Relaxed surfaces of Cs4MgCd5Te8 (I222)

Miller indices refer to the conventional cell with roughly a = 6.7 Å, b = 13.1 Å, c = 15.5 Å. A slab's termination, or an adsorbate's site, needn't be the most stable one. Unless it was free, the lattice is the bulk crystal's, which may come from another functional.

A (001) slab (10 Cd, 8 Cs, 2 Mg and 16 Te atoms), relaxed in r2SCAN+rVV10:
36
Lattice="6.703 0 0 0 13.0669 0 0 0 31.8165" pbc="T T F"
Cs 5.146 1.756 8.721
Cs 1.557 11.311 8.721
Te 1.822 1.743 10.31
Te 4.881 11.324 10.31
Te 5.177 4.971 10.376
Te 1.526 8.096 10.376
Cd 3.351 0 12.003
Cd 6.701 3.14 12.011
Cd 3.333 3.695 12.018
Cd 3.37 9.372 12.018
Cd 0.002 9.927 12.011
Mg 0 6.533 12.073
Te 4.869 1.732 13.645
Te 1.834 11.335 13.645
Te 1.501 4.882 13.78
Te 5.202 8.184 13.78
Cs 1.534 1.609 15.824
Cs 5.169 11.458 15.824
Cs 4.885 4.925 15.993
Cs 1.818 8.142 15.993
Te 4.852 1.651 18.036
Te 1.851 11.416 18.036
Te 1.518 4.801 18.171
Te 5.185 8.266 18.171
Mg 3.351 0 19.744
Cd 6.684 2.839 19.799
Cd 3.349 3.394 19.806
Cd 0 6.533 19.814
Cd 3.354 9.673 19.806
Cd 0.019 10.228 19.799
Te 1.825 1.563 21.441
Te 4.878 11.504 21.441
Te 5.173 4.79 21.506
Te 1.53 8.276 21.506
Cs 1.794 4.778 23.096
Cs 4.909 8.289 23.096

A (123) slab (15 Cd, 12 Cs, 3 Mg and 24 Te atoms), relaxed in r2SCAN+rVV10 with the first 18 atoms held:
54
Lattice="10.6873 0 0 -3.7841 18.3342 0 0 0 25.3597" pbc="T T F"
Cd 3.108 15.398 11.661
Cd 6.096 1.503 11.792
Cd 5.3 5.942 11.923
Te 5.945 15.756 12.301
Te 8.848 1.958 12.358
Te 7.899 6.889 12.433
Te 7.016 11.425 12.492
Cs 1.753 0.431 12.566
Cs 0.716 5.022 12.61
Cs -1.02 14.424 12.69
Te 4.296 3.465 12.798
Te 3.407 7.982 12.843
Cs -0.121 9.805 12.773
Te 2.55 12.853 13.003
Te 1.658 17.369 13.049
Cd 6.004 8.943 13.356
Mg 5.255 13.338 13.527
Cd 4.506 17.732 13.699
Cd 1.111 9.944 8.652
Te 3.881 10.384 8.766
Cd 0.358 14.737 8.806
Cd 3.144 0.541 8.902
Te 3.079 14.956 8.871
Te 5.752 1.506 8.96
Te 5.017 6.097 9.05
Te -1.754 16.382 9.095
Cs 6.524 13.369 9.214
Cs 5.467 18.116 9.185
Te 1.331 2.615 9.285
Cs 8.48 4.444 9.334
Te 0.436 7.439 9.412
Cs 7.549 9.054 9.392
Te -0.433 12.099 9.444
Cd 3.878 3.648 9.783
Mg 3.143 7.898 10.029
Cd 2.579 12.383 10.221
Cd 8.799 2.425 15.143
Cd 8.213 6.952 15.282
Cd 7.43 11.252 15.492
Te 1.102 2.709 15.91
Cs 3.868 5.809 15.888
Cs 4.874 1.464 16.025
Te 0.271 7.396 15.975
Cs 2.823 10.397 16.027
Te -0.709 12.272 16.008
Te 6.309 8.8 16.242
Cs 2.02 15.078 16.201
Te -1.42 16.856 16.165
Te 5.555 13.376 16.311
Cd -2.525 14.359 16.352
Te 4.53 18.191 16.484
Mg 0.305 0.161 16.566
Te 7.495 4.42 16.603
Cd -0.425 4.889 16.71

A (010) slab (10 Cd, 8 Cs, 2 Mg and 16 Te atoms), relaxed in r2SCAN+rVV10 with the first 16 atoms held:
36
Lattice="6.703 0 0 0 15.5307 0 0 0 28.9547" pbc="T T F"
Cs 1.814 3.836 12.826
Cs 4.889 11.695 12.826
Te 5.185 1.688 12.927
Te 5.197 6.079 12.859
Te 1.506 9.452 12.859
Te 1.518 13.843 12.927
Cd 3.351 0 14.231
Cd 3.351 7.765 14.155
Cd 0 7.765 14.723
Cd 0 0 14.799
Te 1.833 6.077 16.028
Te 4.87 9.454 16.028
Te 1.845 1.687 16.096
Cs 5.166 3.93 16.129
Cs 1.537 11.601 16.129
Te 4.858 13.844 16.096
Cs 4.995 3.883 9.389
Cs 1.708 11.648 9.389
Te 1.669 1.781 9.664
Te 1.611 6.001 9.712
Te 5.092 9.53 9.712
Te 5.034 13.75 9.664
Cd 3.351 0 10.837
Cd 3.351 7.765 10.786
Cd 0 0 10.964
Mg 0 7.765 11.04
Mg 3.351 0 17.915
Cd 3.351 7.765 17.99
Cd 0 7.765 18.118
Cd 0 0 18.168
Te 4.963 1.765 19.243
Te 1.74 13.766 19.243
Te 5.02 5.984 19.291
Te 1.683 9.547 19.291
Cs 1.644 3.883 19.565
Cs 5.059 11.648 19.565

A (130) slab (15 Cd, 12 Cs, 3 Mg and 24 Te atoms), relaxed in r2SCAN+rVV10 with the first 24 atoms held:
54
Lattice="14.2856 0 0 5.8434 13.0358 0 0 0 30.2572" pbc="T T F"
Cs 11.455 12.1 12.785
Te 2.354 3.536 12.862
Te 14.276 7.236 12.926
Te 6.504 6.224 13.743
Te 18.381 9.894 13.679
Cs 9.252 1.422 13.82
Cd 19.377 12.549 14.422
Cd 9.347 6.053 14.486
Te 7.896 12.354 14.517
Te 10.322 8.694 14.567
Cs 13.173 3.849 14.763
Cd 2.988 1.935 15.129
Mg 13.053 8.453 15.129
Cs 2.919 6.46 15.495
Te 5.759 1.718 15.74
Te 13.95 11.043 15.69
Cd 6.728 4.357 15.835
Cd 16.758 10.853 15.772
Cs 6.737 9.045 16.438
Te 11.922 0.481 16.514
Te 9.558 4.18 16.578
Te 13.663 6.839 17.331
Te 1.787 3.168 17.395
Cs 10.378 11.403 17.472
Cs 12.013 12.341 8.428
Te 2.786 0.124 9.903
Te 11.382 8.961 9.922
Cs 13.791 4.369 10.354
Te 6.771 2.357 10.561
Te 14.977 11.791 10.695
Cd 4.113 2.288 11.081
Cd 13.861 9.367 11.159
Cs 7.859 9.641 11.68
Cd 7.606 4.529 11.885
Mg 17.35 11.624 11.864
Te 12.768 1.022 12.044
Cd 1.32 0.855 12.135
Te 10.411 4.737 12.113
Cd 11.421 7.391 12.2
Cd 4.656 3.016 18.122
Te 17.524 9.344 18.144
Cd 14.689 9.508 18.057
Te 5.665 5.673 18.213
Mg 8.401 5.828 18.393
Cd 18.861 11.818 18.372
Cs 8.25 0.642 18.577
Cd 11.887 8.089 19.098
Cd 2.206 1.053 19.176
Te 9.219 8.062 19.562
Te 6.899 11.691 19.696
Cs 16.477 6.109 19.903
Te 13.273 10.185 20.336
Te 4.723 1.379 20.354
Cs 9.93 10.992 21.83
